Relaxed surfaces of ZrOsP (P-62m)

Miller indices refer to the conventional cell with roughly a = 6.4 Å, c = 3.9 Å. A slab's termination, or an adsorbate's site, needn't be the most stable one. Unless it was free, the lattice is the bulk crystal's, which may come from another functional.

A (11-21) slab (15 Os, 15 P and 15 Zr atoms), relaxed in r2SCAN with the first 15 atoms held:
45
Lattice="7.4959 0 0 -0.7611 7.4571 0 0 0 26.1314" pbc="T T F"
P 3.982 4.41 11.205
Os 5.657 6.263 11.222
P 2.987 0.541 12.44
P 0.235 3.026 12.44
Zr 5.587 1.347 12.645
Zr 0.773 5.695 12.645
Os 5.657 4.217 13.048
Os 3.621 6.055 13.048
Zr 2.835 3.139 13.264
Os 0.913 1.011 13.692
P 5.974 6.614 13.674
P 4.978 2.745 14.909
P 2.226 5.231 14.909
Zr 3.525 0.443 15.115
Zr 0.083 3.552 15.115
P 5.859 3.695 7.549
P 3.081 6.204 7.549
Zr 4.471 1.344 7.816
Zr 0.883 4.584 7.816
Os 7.202 1.721 8.27
Zr 5.704 6.315 8.328
Os 0.981 7.339 8.27
P 2.021 2.238 8.459
Os 3.603 3.99 8.47
P 5.774 0.851 10.023
P 0.26 5.831 10.023
Zr 6.241 3.537 10.219
Zr 2.885 6.568 10.219
Os 3.682 2.051 10.502
Os 1.667 3.871 10.502
Zr 0.898 0.995 10.747
Os 6.357 0.794 15.547
Os 0.145 6.405 15.547
Zr 4.817 5.333 15.815
P 1.166 1.292 15.959
Os 2.853 3.16 16.192
Os 2.501 0.673 17.696
Zr 5.104 2.026 17.69
Os 0.416 2.557 17.696
Zr 1.497 5.284 17.69
Zr 6.369 7.052 18.103
P 6.514 4.352 18.3
Os 4.253 4.709 18.287
P 3.668 6.922 18.3
P 2.629 2.911 18.583

A (10-11) slab (24 Os, 24 P and 24 Zr atoms), relaxed in r2SCAN:
72
Lattice="6.4236 0 0 0 13.5459 0 0 0 27.6929" pbc="T T F"
P 0.102 0.619 7.693
Zr 5.495 7.214 7.796
P 0.009 9.638 8.037
P 3.179 2.781 8.181
Os 0.835 2.54 8.736
Zr 1.991 5.128 8.773
Os 4.044 9.333 8.759
Zr 5.197 11.88 8.807
Os 1.577 7.988 9.053
Os 4.813 1.256 9.187
Zr 5.071 4.2 9.285
Zr 1.88 10.991 9.324
Os 3.995 6.789 9.873
Os 0.78 13.524 9.902
P 3.189 13.232 9.983
P 0.025 6.396 10.098
Zr 5.952 8.986 10.682
Zr 2.651 2.231 10.759
P 6.259 2.218 10.776
P 3.155 8.939 10.804
Os 0.823 4.4 11.233
P 3.225 4.855 11.214
P 0.033 11.618 11.208
Os 4.036 11.204 11.311
Zr 5.055 0.241 11.97
Zr 1.854 7.046 11.956
Os 1.648 10.097 12.221
Os 4.86 3.406 12.307
Zr 5.122 6.314 12.489
Zr 1.92 13.077 12.488
Os 0.812 2.256 13.021
Os 4.037 9.047 13.082
P 3.259 1.77 13.362
P 0.038 8.552 13.35
Zr 2.627 4.391 13.849
P 3.189 11.186 13.812
Zr 5.839 11.197 13.844
P 6.4 4.402 13.881
P 0.047 0.272 14.331
P 3.25 7.036 14.343
Os 0.825 6.541 14.611
Os 4.024 13.332 14.672
Zr 5.132 2.511 15.205
Zr 1.911 9.274 15.204
Os 1.648 12.182 15.386
Os 4.859 5.491 15.472
Zr 1.843 1.801 15.723
Zr 5.065 8.542 15.736
Os 0.824 4.384 16.382
P 3.245 3.971 16.485
P 0.013 10.733 16.479
Os 4.035 11.188 16.46
P 6.367 6.649 16.889
P 3.047 13.37 16.917
Zr 5.863 13.357 16.934
Zr 2.741 6.602 17.011
P 3.237 9.192 17.595
P 6.401 2.356 17.71
Os 3.992 2.064 17.791
Os 0.783 8.799 17.82
Zr 5.092 4.597 18.369
Zr 1.859 11.388 18.408
Os 1.601 0.787 18.506
Os 4.788 7.6 18.64
Zr 1.985 3.708 18.886
Os 0.832 6.255 18.934
Zr 5.203 10.46 18.92
Os 4.047 13.048 18.957
P 6.39 12.807 19.512
P 3.221 5.95 19.656
Zr 2.284 8.374 19.897
P 3.314 1.423 20

A (20-21) slab (30 Os, 30 P and 30 Zr atoms), relaxed in r2SCAN:
90
Lattice="6.4236 0 0 0 19.0421 0 0 0 26.2866" pbc="T T F"
Os 4.85 2.018 7.944
P 3.197 6.032 8.245
P 6.409 15.559 8.243
Zr 1.976 8.496 8.306
Zr 5.145 18.05 8.264
P 3.08 0.597 8.498
P 0.037 3.64 8.482
P 3.224 13.009 8.556
Zr 2.679 3.36 8.665
Zr 5.865 12.965 8.715
Os 0.821 1.136 8.811
P 6.367 10.197 8.825
Os 0.841 5.936 8.937
Os 3.978 10.658 8.876
Zr 1.882 17.348 8.949
Zr 5.05 7.847 8.959
Os 4.053 15.434 8.955
Os 4.83 4.859 9.808
Os 1.612 14.242 9.757
Zr 1.856 11.348 10.416
Zr 5.037 1.826 10.476
P 3.223 8.991 10.541
P 0.009 18.51 10.51
Os 0.823 8.609 10.747
Os 0.787 3.766 10.814
Os 4.03 13.315 10.835
Os 4.016 18.125 10.768
Zr 2.673 6.289 10.912
Zr 5.888 15.815 10.915
P 6.266 6.344 10.959
P 3.091 15.796 10.978
Zr 1.926 1.205 11.216
P 3.187 3.608 11.285
Zr 5.154 10.735 11.273
P 6.422 13.153 11.315
Os 4.86 7.966 12.028
Os 1.616 17.395 11.954
P 3.231 12.029 12.742
Zr 1.886 14.39 12.743
P 0.04 2.498 12.758
Zr 5.088 4.86 12.751
Os 0.812 7.053 13.026
Zr 2.637 9.417 13.145
Os 4.005 16.607 13.075
P 3.233 18.924 13.09
Zr 5.849 18.916 13.142
P 0.021 9.41 13.197
Os 0.793 11.726 13.212
Os 4.024 2.238 13.26
Zr 1.877 4.431 13.536
P 3.252 6.793 13.529
Zr 5.098 13.943 13.544
P 0.019 16.305 13.544
Os 1.649 1.325 14.259
Os 4.828 10.938 14.332
P 6.399 5.683 15.002
P 3.211 15.181 14.971
Zr 1.942 17.599 15.014
Zr 5.138 8.086 15.071
P 3.054 2.947 15.328
P 6.303 12.537 15.309
Zr 5.884 3.002 15.375
Zr 2.676 12.519 15.372
Os 4.035 0.682 15.539
Os 3.999 5.525 15.473
Os 0.804 10.208 15.518
Os 0.818 15.018 15.452
P 0.012 0.3 15.746
Zr 1.825 7.465 15.81
P 3.22 9.824 15.776
Zr 5.068 16.985 15.87
Os 1.618 4.432 16.478
Os 4.824 14.092 16.529
Zr 1.838 1.444 17.328
Zr 5.094 10.985 17.337
Os 0.841 12.899 17.332
Os 4.053 3.355 17.35
Os 0.766 17.676 17.411
Os 4.033 8.155 17.476
P 3.155 18.136 17.462
Zr 5.891 5.931 17.622
Zr 2.653 15.368 17.572
P 0.013 15.325 17.731
P 3.249 5.651 17.805
P 6.291 8.694 17.789
Zr 5.188 0.796 17.98
P 6.409 3.259 18.042
Zr 1.933 10.283 18.023
P 3.197 12.774 18.044
Os 1.638 7.273 18.343

A (21-31) slab (18 Os, 18 P and 18 Zr atoms), relaxed in r2SCAN with the first 22 atoms held:
54
Lattice="7.4959 0 0 1.2302 9.9726 0 0 0 25.7739" pbc="T T F"
P 6.735 1.019 10.887
Os 7.648 8.514 10.874
P 4.978 4.801 11.194
Zr 7.579 5.633 11.194
Zr 4.826 7.522 11.349
Zr 3.525 2.621 11.964
Os 6.374 3.07 12.265
Os 2.904 5.566 12.291
P 4.217 9.957 12.426
Os 0.913 1.289 12.72
P 1.23 3.766 12.733
P 6.969 7.548 13.041
Zr 2.074 8.38 13.04
Zr 5.587 0.298 13.196
Zr 5.516 5.369 13.81
Os 0.869 5.817 14.112
Os 4.895 8.314 14.138
P 4.978 2.732 14.272
Os 2.904 4.037 14.567
P 3.221 6.514 14.58
P 0.235 0.324 14.888
Zr 2.835 1.156 14.887
P 2.314 9.295 7.547
Zr 3.696 0.081 7.839
Zr 0.715 1.912 7.899
Zr 0.964 7.118 8.356
P 7.674 4.471 8.614
Os 7.614 9.967 8.561
Os 3.731 7.586 8.731
P 6.11 8.033 8.932
Os 5.647 5.742 9.123
Zr 5.569 2.915 9.338
P 2.968 2.124 9.351
Zr 2.884 4.841 9.463
Zr 2.758 9.809 10.198
Os 4.413 0.439 10.444
Os 0.898 2.794 10.416
P 2.221 7.198 10.623
Zr 7.629 3.076 15.054
Zr 7.286 8.137 15.673
Os 5.754 1.171 15.927
Os 2.695 8.425 15.891
P 6.828 5.431 16.293
Os 4.7 6.531 16.301
Zr 4.649 3.753 16.765
P 4.842 8.91 16.759
Zr 1.897 5.709 16.935
P 2.135 3.059 17.11
Zr 0.714 0.684 17.473
Os 3.518 1.171 17.522
Os 7.29 3.301 17.546
P 1.288 8.031 17.925
Os 6.827 9.414 17.956
P 5.719 1.723 18.381
